Relaxed structures from a DFT study of these cases:
- an antiparallel bilayer of PtSe2 in AbC AcB stacking; sites lettered from the bottom, anions in capitals
- an antiparallel bilayer of PtSe2 midway between AbC AcB and AbC BaC stacking; sites lettered from the bottom, anions in capitals
- an antiparallel bilayer of PtSe2 in AbC CbA stacking; sites lettered from the bottom, anions in capitals
- an antiparallel bilayer of PtSe2 sliding from AbC AcB to AbC BaC stacking; sites lettered from the bottom, anions in capitals
- an antiparallel bilayer of PtSe2 with its upper layer shifted 1/6 of the cell's long diagonal from AbC CbA stacking; sites lettered from the bottom, anions in capitals
- an antiparallel bilayer of PtSe2 with its upper layer shifted 5/12 of the cell's long diagonal from AbC CbA stacking; sites lettered from the bottom, anions in capitals

They can include metastable forms, forms that only their symmetry keeps from distorting, and reference structures, such as a clean host or a free molecule. Many lattices were held, and may come from another functional.

A free-standing sheet (2 Pt and 4 Se atoms), relaxed in r2SCAN+rVV10:
6
Lattice="3.1932 -1.8436 0 3.1932 1.8436 0 0 0 23" pbc="T T F"
Se 0 0 6.915
Pt 2.129 0 8.242
Se 4.258 0 9.57
Se 4.258 0 13.43
Pt 2.129 0 14.758
Se 0 0 16.085

A free-standing sheet (2 Pt and 4 Se atoms), relaxed in r2SCAN+rVV10 with the layers' lateral shift held:
6
Lattice="3.1932 -1.8436 0 3.1932 1.8436 0 0 0 23" pbc="T T F"
Se 0.002 0 7.09
Pt 2.131 0 8.419
Se 4.253 0 9.745
Se 5.326 0 13.255
Pt 3.191 0 14.581
Se 1.062 0 15.91

A free-standing sheet (2 Pt and 4 Se atoms), relaxed in r2SCAN+rVV10 with the layers' lateral shift held:
6
Lattice="3.1932 -1.8436 0 3.1932 1.8436 0 0 0 23" pbc="T T F"
Se 0 0 7.315
Pt 2.127 0 8.645
Se 4.26 0 9.968
Se 0.531 0 13.03
Pt 4.79 0 14.356
Se 2.663 0 15.686

A free-standing sheet (2 Pt and 4 Se atoms), relaxed in rev-vdW-DF2:
6
Lattice="3.2153 -1.8564 0 3.2153 1.8564 0 0 0 23" pbc="T T F"
Se 0 0 6.965
Pt 2.144 0 8.297
Se 4.287 0 9.628
Se 4.287 0 13.372
Pt 2.144 0 14.703
Se 0 0 16.035

A free-standing sheet (2 Pt and 4 Se atoms), relaxed in rev-vdW-DF2 with the layers' lateral shift held:
6
Lattice="3.2153 -1.8564 0 3.2153 1.8564 0 0 0 23" pbc="T T F"
Se 0.002 0 7.145
Pt 2.147 0 8.479
Se 4.282 0 9.809
Se 5.363 0 13.19
Pt 3.213 0 14.521
Se 1.069 0 15.855

A free-standing sheet (2 Pt and 4 Se atoms), relaxed in rev-vdW-DF2 with the layers' lateral shift held:
6
Lattice="3.2153 -1.8564 0 3.2153 1.8564 0 0 0 23" pbc="T T F"
Se 0.001 0 7.39
Pt 2.141 0 8.726
Se 4.289 0 10.053
Se 0.533 0 12.945
Pt 4.823 0 14.276
Se 2.682 0 15.611

A free-standing sheet (2 Pt and 4 Se atoms), relaxed in optB86b-vdW:
6
Lattice="3.2127 -1.8549 0 3.2127 1.8549 0 0 0 23" pbc="T T F"
Se 0 0 6.965
Pt 2.142 0 8.297
Se 4.284 0 9.63
Se 4.284 0 13.37
Pt 2.142 0 14.703
Se 0 0 16.035

A free-standing sheet (2 Pt and 4 Se atoms), relaxed in optB86b-vdW with the layers' lateral shift held:
6
Lattice="3.2127 -1.8549 0 3.2127 1.8549 0 0 0 23" pbc="T T F"
Se 0.002 0 7.143
Pt 2.145 0 8.478
Se 4.279 0 9.809
Se 5.359 0 13.191
Pt 3.211 0 14.523
Se 1.068 0 15.857

A free-standing sheet (2 Pt and 4 Se atoms), relaxed in optB86b-vdW:
6
Lattice="3.2127 -1.8549 0 3.2127 1.8549 0 0 0 23" pbc="T T F"
Se 0 0 7.428
Pt 2.142 0 8.766
Se 4.284 0 10.092
Se 0 0 12.904
Pt 4.284 0 14.237
Se 2.142 0 15.573

A free-standing sheet (2 Pt and 4 Se atoms), relaxed in optB86b-vdW with the layers' lateral shift held:
6
Lattice="3.2127 -1.8549 0 3.2127 1.8549 0 0 0 23" pbc="T T F"
Se 0 0 7.386
Pt 2.139 0 8.723
Se 4.286 0 10.05
Se 0.533 0 12.947
Pt 4.819 0 14.279
Se 2.68 0 15.615

A free-standing sheet (2 Pt and 4 Se atoms), relaxed in optB86b-vdW with the layers' lateral shift held:
6
Lattice="3.2127 -1.8549 0 3.2127 1.8549 0 0 0 23" pbc="T T F"
Se 0.002 0 7.351
Pt 2.14 0 8.688
Se 4.283 0 10.017
Se 1.071 0 12.983
Pt 5.353 0 14.312
Se 3.215 0 15.649

A free-standing sheet (2 Pt and 4 Se atoms), relaxed in LDA:
6
Lattice="3.1857 -1.8393 0 3.1857 1.8393 0 0 0 23" pbc="T T F"
Se 0 0 7.052
Pt 2.124 0 8.349
Se 4.248 0 9.646
Se 4.248 0 13.354
Pt 2.124 0 14.651
Se 0 0 15.948

A free-standing sheet (2 Pt and 4 Se atoms), relaxed in LDA with the layers' lateral shift held:
6
Lattice="3.1857 -1.8393 0 3.1857 1.8393 0 0 0 23" pbc="T T F"
Se 0.001 0 7.259
Pt 2.127 0 8.558
Se 4.244 0 9.853
Se 5.314 0 13.146
Pt 3.184 0 14.443
Se 1.06 0 15.741

A free-standing sheet (2 Pt and 4 Se atoms), relaxed in LDA with the layers' lateral shift held:
6
Lattice="3.1857 -1.8393 0 3.1857 1.8393 0 0 0 23" pbc="T T F"
Se 0.001 0 7.538
Pt 2.121 0 8.839
Se 4.25 0 10.133
Se 0.528 0 12.864
Pt 4.778 0 14.163
Se 2.658 0 15.463

A free-standing sheet (2 Pt and 4 Se atoms), relaxed in r2SCAN+rVV10 with the layers' lateral shift held:
6
Lattice="3.1932 -1.8436 0 3.1932 1.8436 0 0 0 23" pbc="T T F"
Se 3.194 1.841 7.199
Pt 2.128 -0.003 8.528
Se 4.258 0.005 9.853
Se 1.065 0.456 13.147
Pt 5.321 0.464 14.472
Se 3.194 0.463 15.801
